Relaxed structures: R-3m BaSiF6(11-20) on P63/mmc WSe2(0001)

3 cells of BaSiF6(11-20) on 9 of WSe2(0001), with [2-201] along [5-4-10]; the film is strained by +2.7% and −3.6% in the plane and +0.3% along its normal. The learned potential PET-MAD placed the film on the substrate, for up to three pairs of terminations. DFT then relaxed up to 6 Å on each side of the interface, with the rest of the substrate held and the rest of the film rigid, and the same atoms of each slab alone.

The interface (18 Ba, 108 F, 72 Se, 18 Si and 36 W atoms), relaxed in r2SCAN+rVV10:
252
Lattice="-1.6497 8.5719 0 -9.8979 0 0 0 0 60.48" pbc="T T F"
Se -8.242 0.946 7.152
Se -4.942 0.946 7.152
Se -1.643 0.946 7.152
Se -9.892 3.803 7.152
Se -6.592 3.803 7.152
Se -3.293 3.803 7.152
Se -8.242 6.66 7.152
Se -4.942 6.66 7.152
Se -1.643 6.66 7.152
W -9.894 1.898 8.815
W -6.595 1.898 8.815
W -3.296 1.898 8.815
W -8.245 4.755 8.815
W -4.945 4.755 8.815
W -1.646 4.755 8.815
W -9.894 7.613 8.815
W -6.595 7.613 8.815
W -3.296 7.613 8.815
Se -8.245 0.945 10.476
Se -4.945 0.945 10.476
Se -1.646 0.945 10.476
Se -9.894 3.802 10.476
Se -6.595 3.802 10.476
Se -3.296 3.802 10.476
Se -8.245 6.66 10.476
Se -4.945 6.66 10.476
Se -1.646 6.66 10.476
Se -9.898 1.905 13.792
Se -6.599 1.905 13.792
Se -3.299 1.905 13.792
Se -8.248 4.762 13.792
Se -4.949 4.762 13.792
Se -1.65 4.762 13.792
Se -9.898 7.619 13.792
Se -6.599 7.619 13.792
Se -3.299 7.619 13.792
W -8.248 0.952 15.458
W -4.949 0.952 15.458
W -1.65 0.952 15.458
W -9.898 3.81 15.458
W -6.599 3.81 15.458
W -3.299 3.81 15.458
W -8.248 6.667 15.458
W -4.949 6.667 15.458
W -1.65 6.667 15.458
Se -9.898 1.905 17.124
Se -6.599 1.905 17.124
Se -3.299 1.905 17.124
Se -8.248 4.762 17.124
Se -4.949 4.762 17.124
Se -1.65 4.762 17.124
Se -9.898 7.619 17.124
Se -6.599 7.619 17.124
Se -3.299 7.619 17.124
Se -8.248 0.952 20.333
Se -4.949 0.952 20.333
Se -1.65 0.952 20.333
Se -9.898 3.81 20.333
Se -6.599 3.81 20.333
Se -3.299 3.81 20.333
Se -8.248 6.667 20.333
Se -4.949 6.667 20.333
Se -1.65 6.667 20.333
W -9.898 1.905 22
W -6.599 1.905 22
W -3.299 1.905 22
W -8.248 4.762 22
W -4.949 4.762 22
W -1.65 4.762 22
W -9.898 7.619 22
W -6.599 7.619 22
W -3.299 7.619 22
Se -8.248 0.952 23.666
Se -4.949 0.952 23.666
Se -1.65 0.952 23.666
Se -9.898 3.81 23.666
Se -6.599 3.81 23.666
Se -3.299 3.81 23.666
Se -8.248 6.667 23.666
Se -4.949 6.667 23.666
Se -1.65 6.667 23.666
Se -8.254 2.837 27.018
Se -4.96 2.838 27.016
Se -1.661 2.84 27.023
Se -9.903 5.689 27.018
Se -6.607 5.693 27.022
Se -3.301 5.692 27.019
Se -4.954 8.548 27.013
Se -1.659 8.55 27.017
Se -8.251 8.551 27.015
W -9.904 1.884 28.677
W -6.607 1.883 28.685
W -3.315 1.88 28.679
W -8.258 4.738 28.689
W -4.952 4.741 28.681
W -1.654 4.745 28.69
W -9.902 7.596 28.675
W -6.602 7.6 28.681
W -3.308 7.595 28.686
Se -8.259 2.825 30.344
Se -4.959 2.842 30.348
Se -1.664 2.829 30.346
Se -9.9 5.704 30.349
Se -8.255 8.544 30.346
Se -4.954 8.553 30.34
Se -1.652 8.558 30.342
Se -6.601 5.696 30.351
Se -3.305 5.688 30.352
F -4.122 1.263 33.012
F -6.556 1.592 33.031
F -7.968 4.159 33.025
F -10.401 4.388 33.032
F -1.905 6.926 33.024
F -4.329 7.221 33.017
F -1.211 0.209 34.15
F -7.25 8.29 34.138
Si -5.335 1.41 34.155
F -9.413 2.559 34.175
Ba -2.3 2.808 34.23
F -5.066 3.099 34.201
Si -9.182 4.256 34.167
F -3.384 5.398 34.177
Ba -6.156 5.69 34.238
F -8.941 5.951 34.177
Si -3.118 7.087 34.16
Ba -10.002 8.539 34.218
F -4.155 1.194 35.371
F -6.502 1.568 35.39
F -7.999 4.074 35.384
F -10.356 4.404 35.398
F -1.941 6.929 35.386
F -4.301 7.301 35.374
F -9.098 1.189 36.575
F -1.567 1.586 36.577
F -3.044 4.038 36.58
F -5.418 4.453 36.585
F -6.896 6.916 36.574
F -9.267 7.317 36.584
Ba -7.253 2.819 37.742
Ba -1.205 5.677 37.742
Ba -5.053 8.534 37.743
F -6.132 0.194 37.782
Si -0.38 1.391 37.776
F -4.523 2.586 37.76
F -9.982 3.052 37.774
Si -4.228 4.247 37.775
F -8.372 5.444 37.758
F -3.934 5.909 37.786
Si -8.079 7.106 37.776
F -2.322 8.302 37.763
F -9.078 1.202 38.953
F -1.573 1.57 38.962
F -3.029 4.059 38.953
F -5.422 4.427 38.962
F -6.878 6.916 38.953
F -9.271 7.285 38.962
F -4.138 1.203 40.149
F -6.517 1.576 40.146
F -7.988 4.06 40.149
F -10.367 4.433 40.146
F -1.939 6.918 40.149
F -4.318 7.29 40.146
Si -5.33 1.386 41.345
F -9.455 2.574 41.347
Ba -2.306 2.819 41.339
Si -9.179 4.243 41.345
F -3.406 5.432 41.347
Ba -6.155 5.676 41.339
Si -3.13 7.1 41.345
F -7.256 8.289 41.347
Ba -10.005 8.533 41.339
F -1.207 0.199 41.351
F -5.056 3.056 41.351
F -8.905 5.914 41.351
F -4.129 1.202 42.529
F -6.522 1.57 42.538
F -7.978 4.059 42.529
F -10.371 4.427 42.538
F -1.929 6.916 42.529
F -4.322 7.285 42.538
F -9.088 1.203 43.725
F -1.568 1.576 43.722
F -3.039 4.06 43.725
F -5.418 4.433 43.722
F -6.888 6.918 43.725
F -9.267 7.29 43.722
F -6.156 0.199 44.927
Si -0.38 1.386 44.921
F -4.506 2.574 44.923
Ba -7.255 2.819 44.915
F -10.005 3.056 44.927
Si -4.23 4.243 44.921
F -8.355 5.432 44.923
Ba -1.206 5.676 44.915
F -3.956 5.914 44.927
Si -8.079 7.1 44.921
F -2.307 8.289 44.923
Ba -5.056 8.533 44.915
F -9.078 1.202 46.105
F -1.573 1.57 46.114
F -3.029 4.059 46.105
F -5.422 4.427 46.114
F -6.878 6.916 46.105
F -9.271 7.285 46.114
F -4.138 1.203 47.301
F -6.517 1.576 47.298
F -7.988 4.06 47.301
F -10.367 4.433 47.298
F -1.939 6.918 47.301
F -4.318 7.29 47.298
F -1.185 0.193 48.501
Si -5.329 1.387 48.486
F -9.474 2.582 48.495
Ba -2.307 2.818 48.529
F -5.034 3.05 48.501
Si -9.178 4.244 48.486
F -3.425 5.439 48.495
Ba -6.156 5.676 48.529
F -8.883 5.907 48.501
Si -3.13 7.102 48.486
F -7.274 8.296 48.495
Ba -10.005 8.533 48.529
F -4.142 1.186 49.684
F -6.516 1.587 49.684
F -7.991 4.043 49.684
F -10.366 4.444 49.684
F -1.943 6.901 49.684
F -4.317 7.302 49.684
F -9.102 1.22 50.936
F -1.555 1.564 50.937
F -3.053 4.077 50.936
F -5.404 4.422 50.937
F -6.903 6.934 50.936
F -9.254 7.279 50.937
Ba -7.254 2.819 52.03
Ba -1.205 5.676 52.03
Ba -5.054 8.534 52.03
F -4.473 2.552 52.147
F -8.322 5.409 52.147
F -2.273 8.266 52.147
F -6.183 0.227 52.152
Si -0.379 1.389 52.175
F -10.032 3.085 52.152
Si -4.228 4.247 52.175
F -3.983 5.942 52.152
Si -8.077 7.104 52.175
F -9.065 1.271 53.312
F -1.59 1.505 53.315
F -3.016 4.128 53.312
F -5.439 4.362 53.315
F -6.865 6.985 53.312
F -9.288 7.219 53.315

The strained slab of R-3m BaSiF6(11-20) alone (18 Ba, 108 F and 18 Si atoms), relaxed in r2SCAN+rVV10:
144
Lattice="-1.6497 8.5719 0 -9.8979 0 0 0 0 33.6" pbc="T T F"
F -4.124 1.289 6.615
F -6.547 1.522 6.62
F -7.974 4.146 6.615
F -10.396 4.38 6.62
F -1.925 7.004 6.614
F -4.348 7.238 6.62
F -1.239 0.239 7.787
Si -5.333 1.4 7.756
F -9.428 2.563 7.774
F -5.089 3.095 7.787
Si -9.183 4.258 7.756
F -3.379 5.42 7.775
F -8.937 5.953 7.787
Si -3.134 7.115 7.755
F -7.228 8.277 7.774
Ba -2.311 2.831 7.9
Ba -6.16 5.688 7.899
Ba -10.009 8.546 7.9
F -4.154 1.225 8.99
F -6.506 1.567 8.998
F -8.004 4.083 8.991
F -10.356 4.425 8.997
F -1.955 6.94 8.991
F -4.307 7.281 8.997
F -9.1 1.206 10.242
F -3.052 4.064 10.242
F -5.425 4.462 10.25
F -6.901 6.921 10.241
F -1.576 1.605 10.25
F -9.274 7.32 10.25
F -6.142 0.206 11.44
Si -0.386 1.4 11.445
F -4.527 2.595 11.43
Ba -7.261 2.83 11.399
F -9.991 3.063 11.438
Si -4.236 4.258 11.445
F -8.377 5.453 11.431
Ba -1.213 5.688 11.399
F -3.942 5.92 11.437
Si -8.084 7.115 11.445
F -2.328 8.31 11.43
Ba -5.062 8.545 11.399
F -9.084 1.212 12.624
F -1.579 1.58 12.633
F -3.035 4.069 12.624
F -5.428 4.438 12.633
F -6.884 6.926 12.624
F -9.277 7.295 12.633
F -4.145 1.214 13.82
F -6.524 1.586 13.817
F -7.994 4.071 13.82
F -10.373 4.443 13.817
F -1.945 6.928 13.82
F -4.324 7.301 13.817
F -1.213 0.209 15.022
Si -5.336 1.396 15.015
F -9.462 2.585 15.018
Ba -2.313 2.829 15.01
F -5.063 3.067 15.022
Si -9.185 4.254 15.015
F -3.413 5.442 15.018
Ba -6.162 5.686 15.01
F -8.912 5.924 15.022
Si -3.136 7.111 15.015
F -7.262 8.299 15.018
Ba -10.011 8.544 15.01
F -4.135 1.212 16.2
F -6.528 1.58 16.209
F -7.984 4.069 16.2
F -10.377 4.438 16.209
F -1.935 6.926 16.2
F -4.329 7.295 16.209
F -9.094 1.214 17.396
F -1.575 1.586 17.393
F -3.045 4.071 17.396
F -5.424 4.443 17.393
F -6.894 6.928 17.396
F -9.273 7.301 17.393
F -6.162 0.209 18.598
Si -0.387 1.396 18.591
F -4.513 2.585 18.594
Ba -7.262 2.829 18.586
F -10.011 3.067 18.598
Si -4.236 4.254 18.591
F -8.362 5.442 18.594
Ba -1.213 5.686 18.586
F -3.963 5.924 18.598
Si -8.085 7.111 18.591
F -2.313 8.299 18.594
Ba -5.062 8.544 18.586
F -9.084 1.212 19.776
F -1.579 1.58 19.785
F -3.035 4.069 19.776
F -5.428 4.438 19.785
F -6.884 6.926 19.776
F -9.277 7.295 19.785
F -4.145 1.214 20.972
F -6.524 1.586 20.969
F -7.994 4.071 20.972
F -10.373 4.443 20.969
F -1.945 6.928 20.972
F -4.324 7.301 20.969
F -1.191 0.203 22.172
Si -5.335 1.397 22.157
F -9.48 2.592 22.166
Ba -2.313 2.829 22.2
F -5.04 3.061 22.172
Si -9.185 4.255 22.157
F -3.431 5.449 22.166
Ba -6.163 5.686 22.2
F -8.889 5.918 22.172
Si -3.136 7.112 22.157
F -7.281 8.306 22.166
Ba -10.012 8.543 22.2
F -4.149 1.196 23.354
F -6.523 1.598 23.354
F -7.998 4.054 23.354
F -10.372 4.455 23.354
F -1.949 6.911 23.354
F -4.323 7.312 23.354
F -9.109 1.23 24.607
F -1.562 1.575 24.608
F -3.06 4.088 24.607
F -5.411 4.432 24.608
F -6.909 6.945 24.607
F -9.26 7.289 24.608
Ba -7.26 2.829 25.701
Ba -1.212 5.687 25.701
Ba -5.061 8.544 25.701
F -6.189 0.238 25.823
Si -0.385 1.4 25.845
F -4.479 2.562 25.817
F -10.038 3.095 25.823
Si -4.235 4.257 25.845
F -8.329 5.419 25.817
F -3.99 5.952 25.823
Si -8.084 7.114 25.845
F -2.28 8.277 25.817
F -9.071 1.281 26.983
F -1.596 1.515 26.985
F -3.022 4.139 26.983
F -5.446 4.373 26.985
F -6.872 6.996 26.983
F -9.295 7.23 26.985
